Relaxed structures: amorphous Si64Ca36 oxide

A learned potential made each cell by melting and quenching, and DFT then relaxed it at 0 K.

A cell of the glass, with its volume free (Ca13O61Si24), relaxed in r2SCAN+rVV10:
98
Lattice="11.106 0 0 0 11.106 0 0 0 11.106" pbc="T T T"
Si 6.864 5.9 0.328
O 3.576 9.148 0.322
O 4.818 0.307 0.51
O 2.149 0.354 0.493
O 10.166 7.413 0.532
Ca 5.291 2.78 0.6
O 9.974 4.744 0.562
O 9.14 2.398 0.754
O 6.687 4.443 0.893
O 6.608 9.505 0.882
Si 3.426 10.657 0.964
Si 8.199 1.21 1.171
O 1.574 7.768 1.279
Ca 1.369 2.336 1.545
O 7.15 7.021 1.468
O 9.111 11.039 1.489
Si 0.03 7.729 1.797
Si 6.962 8.48 2.114
O 3.642 2.363 2.17
O 7.162 1.681 2.345
O 10.904 9.276 2.272
O 1.469 4.397 2.365
O 3.524 10.395 2.571
Si 9.563 10.056 2.68
O 8.379 8.96 2.854
Ca 10.063 4.613 2.959
O 10.931 6.76 3.028
O 10.64 2.374 3.082
O 1.25 0.503 3.223
O 6.014 8.371 3.38
Si 3.901 2.429 3.727
Si 1.971 4.79 3.81
Si 2.583 10.879 3.817
Si 6.915 2.055 3.927
Si 11.006 1.135 3.993
Ca 3.999 8.033 3.986
O 9.872 10.994 3.975
O 5.457 2.784 4.063
O 2.656 6.205 4.118
O 3.402 1.049 4.538
O 8.039 3.072 4.472
O 3.012 3.61 4.49
O 8.325 5.636 4.5
O 6.856 0.679 4.738
O 2.352 9.557 4.672
O 0.609 4.613 4.785
Ca 0.98 7.682 4.773
Ca 7.841 7.879 5.045
O 0.275 1.266 5.537
Si 8.167 4.386 5.473
O 10.195 8.502 5.578
O 4.375 7.313 6.131
Si 7.332 0.166 6.225
O 7.715 9.75 6.202
Ca 2.13 2.161 6.325
Si 0.053 4.717 6.322
O 9.595 4.223 6.354
Ca 4.686 4.924 6.469
Ca 10.175 10.667 6.503
O 0.068 6.339 6.62
O 7.041 4.341 6.659
O 8.537 1.062 6.818
Si 10.101 7.584 6.914
O 8.617 7.094 7.143
O 4.02 2.941 7.22
O 4.376 9.803 7.16
O 6.096 0.608 7.267
O 1.008 3.908 7.309
Si 3.859 8.267 7.303
O 2.201 8.315 7.407
O 0.995 10.702 8.029
O 10.737 8.526 8.089
Si 5.026 10.882 8.154
Ca 7.437 2.328 8.273
Ca 8.473 5.304 8.316
Si 1.123 9.134 8.353
O 3.925 5.311 8.559
O 3.854 0.797 8.654
Si 4.148 2.5 8.764
O 4.455 7.878 8.763
Ca 1.613 4.706 9.348
O 8.976 3.403 9.448
O 10.601 5.865 9.411
O 5.581 2.692 9.455
O 5.835 10.286 9.454
Ca 1.544 1.067 9.646
Si 4.304 6.479 9.563
O 2.927 2.887 9.755
O 1.482 8.841 9.912
O 8.175 6.147 10.422
O 5.596 6.323 10.498
O 2.956 6.681 10.518
O 0.299 2.815 10.552
Si 9.885 3.318 10.756
Si 9.798 6.116 10.758
O 7.242 0.788 11.01
Si 2.384 8.117 11.041
Si 6.133 10.677 10.991

A cell of the glass, with its volume free (Ca13O61Si24), relaxed in r2SCAN+rVV10:
98
Lattice="11.2095 0 0 0 11.2095 0 0 0 11.2095" pbc="T T T"
O 5.795 9.22 0.027
Ca 9.334 8.557 0.124
O 5.663 3.537 0.334
Si 6.695 4.763 0.329
O 8.701 10.742 0.499
O 11.11 0.641 0.608
Ca 1.277 2.77 0.615
O 8.254 4.404 0.602
O 3.441 2.292 0.796
Si 4.391 8.984 0.791
Si 9.07 3.032 0.933
O 0.07 9.19 1.184
O 6.221 5.915 1.399
Ca 6.797 0.037 1.527
O 4.225 7.535 1.526
O 10.458 3.226 1.69
Ca 1.716 7.822 1.726
Si 0.36 10.687 1.666
O 7.944 2.177 1.786
O 4.42 10.136 1.934
O 1.916 11.081 1.888
Si 4.998 6.345 2.374
O 3.87 5.161 2.556
Ca 4.132 2.552 2.885
O 1.832 3.608 2.912
Si 3.086 10.535 2.909
O 10.796 10.975 3.084
Si 7.211 2.646 3.183
O 6.133 3.825 3.278
O 1.621 6.379 3.318
Si 2.422 5.02 3.398
O 8.29 9.795 3.405
O 6.424 1.284 3.543
O 2.562 9.124 3.465
O 3.578 0.509 3.831
O 5.367 6.902 3.853
Ca 11.083 2.717 3.974
O 8.549 3.244 3.975
Si 9.588 10.457 4.051
Ca 6.632 8.823 4.721
O 9.322 0.707 4.817
O 2.945 4.92 4.998
Ca 5.45 4.875 5.111
Ca 3.124 7.734 5.157
O 10.211 9.451 5.23
Ca 5.15 0.78 5.382
O 4.301 2.869 5.355
Si 8.584 3.642 5.556
O 1.481 2.753 5.672
Si 2.889 3.461 5.849
O 7.732 5.029 5.782
O 10.1 3.693 5.964
O 4.78 9.269 6.045
O 7.171 10.91 6.019
Si 8.278 0.855 6.07
O 7.706 2.386 6.204
O 7.552 7.69 6.38
O 1.167 8.272 6.459
Si 11.043 9.173 6.588
Si 7.65 6.212 6.953
O 2.965 6.628 7.184
O 4.244 0.32 7.333
O 0.232 10.589 7.265
O 9.142 0.553 7.415
O 2.949 3.688 7.489
Si 4.605 9.981 7.494
Ca 0.408 3.826 7.604
O 6.165 5.76 7.561
Si 1.642 7.235 7.74
O 10.08 8.363 7.661
Ca 8.095 9.582 7.712
O 8.915 5.996 7.935
O 0.323 6.208 7.879
Si 10.603 0.455 8.174
O 0.237 1.768 8.344
Ca 2.482 1.112 8.388
O 3.475 9.296 8.412
Si 10.152 6.904 8.531
O 5.945 9.813 8.493
Si 3.242 3.894 9.103
Si 5.54 5.943 9.071
O 1.493 8.068 9.151
O 4.152 5.195 9.339
O 5.282 7.486 9.419
O 4.148 2.576 9.508
O 10.044 10.991 9.55
Si 2.387 9.369 9.605
O 7.793 8.533 9.671
Si 6.23 8.756 9.721
O 1.745 10.793 9.737
O 1.804 3.817 9.784
O 6.694 5.408 10.055
O 10.189 7.02 10.084
O 9.261 2.087 10.793
Si 9.697 0.519 10.967
Si 4.741 2.236 11.049
O 5.607 0.928 11.137
O 3.065 8.947 11.075

A cell of the glass, with its volume free (Ca13O61Si24), relaxed in r2SCAN+rVV10:
98
Lattice="11.1066 0 0 0 11.1066 0 0 0 11.1066" pbc="T T T"
Si 7.653 7.648 0.043
Si 8.273 1.369 0.152
O 6.986 2.397 0.235
Si 10.683 3.27 0.198
O 9.933 4.691 0.196
O 2.985 5.578 0.197
O 7.845 9.235 0.428
O 2.798 10.586 0.63
O 9.563 2.177 0.746
Ca 5.593 5.371 0.735
Si 1.863 9.194 0.732
O 4.304 1.656 0.756
O 5.494 10.449 0.818
O 1 3.36 0.949
O 7.676 6.615 1.231
Si 4.131 0.125 1.305
Si 6.995 10.21 1.386
O 7.918 0.434 1.485
Ca 2.117 4.981 2.217
Ca 9.162 5.446 2.157
O 1.729 8.551 2.244
O 0.088 6.416 2.338
O 6.893 4.459 2.67
O 4.357 5.143 2.665
O 6.907 9.541 2.84
Ca 7.716 2.436 2.949
O 3.902 11.003 2.87
Si 0.837 7.551 3.168
O 5.865 1.556 3.341
Si 5.678 5.049 3.568
O 9.78 2.357 3.894
O 11.007 0.011 4.021
Si 4.8 0.624 3.999
O 6.231 6.556 3.995
O 1.796 6.603 4.191
O 11.027 8.476 4.183
Si 7.103 10.056 4.348
O 8.334 0.012 4.4
Si 9.752 0.909 4.52
Si 0.613 9.881 4.81
O 5.641 10.562 4.888
O 3.76 1.313 5.018
O 5.336 4.242 4.988
O 2.153 9.766 4.957
O 7.373 8.688 5.214
O 7.829 3.371 5.326
Si 6.461 7.295 5.4
Si 1.229 6.035 5.635
O 10.748 5.86 5.699
O 1.953 4.559 5.868
Si 6.394 3.429 5.954
Ca 9.854 3.676 6.079
O 9.792 1.132 6.174
O 7.647 6.464 6.217
O 5.091 7.381 6.211
Ca 9.575 7.903 6.263
O 10.915 9.899 6.258
Ca 3.706 9.233 6.383
Si 4.269 1.509 6.543
O 5.851 1.986 6.493
O 1.859 7.01 6.8
O 3.47 2.82 7.051
Si 10.024 10.942 7.147
Si 2.065 3.604 7.221
O 4.2 0.143 7.325
O 0.735 2.646 7.319
O 6.333 4.392 7.305
Ca 4.203 5.504 7.279
Si 7.442 5.574 7.601
O 8.752 10.107 7.609
O 8.875 5.025 7.984
Si 1.291 7.877 8.143
O 10.792 7.951 8.131
O 2.254 9.135 8.203
Ca 6.7 11.063 8.297
O 10.869 0.405 8.426
O 2.324 4.524 8.481
O 6.513 6.544 8.5
O 5.454 9.138 8.63
Si 0.617 1.757 8.764
O 4.091 6.843 9.186
Si 5.541 7.663 9.189
O 2.064 1.455 9.322
Ca 3.434 10.722 9.348
Ca 10.268 6.002 9.506
O 1.475 6.852 9.45
O 5.363 1.135 9.577
O 10.928 2.803 9.723
O 8.386 0.505 9.945
Ca 9.764 9.603 9.873
O 8.727 7.507 9.981
Si 2.857 6.812 10.311
Ca 2.705 3.379 10.457
O 4.951 3.716 10.45
Si 5.452 2.222 10.731
O 6.037 7.542 10.736
O 2.968 8.228 11.081
O 0.494 9.395 11.092
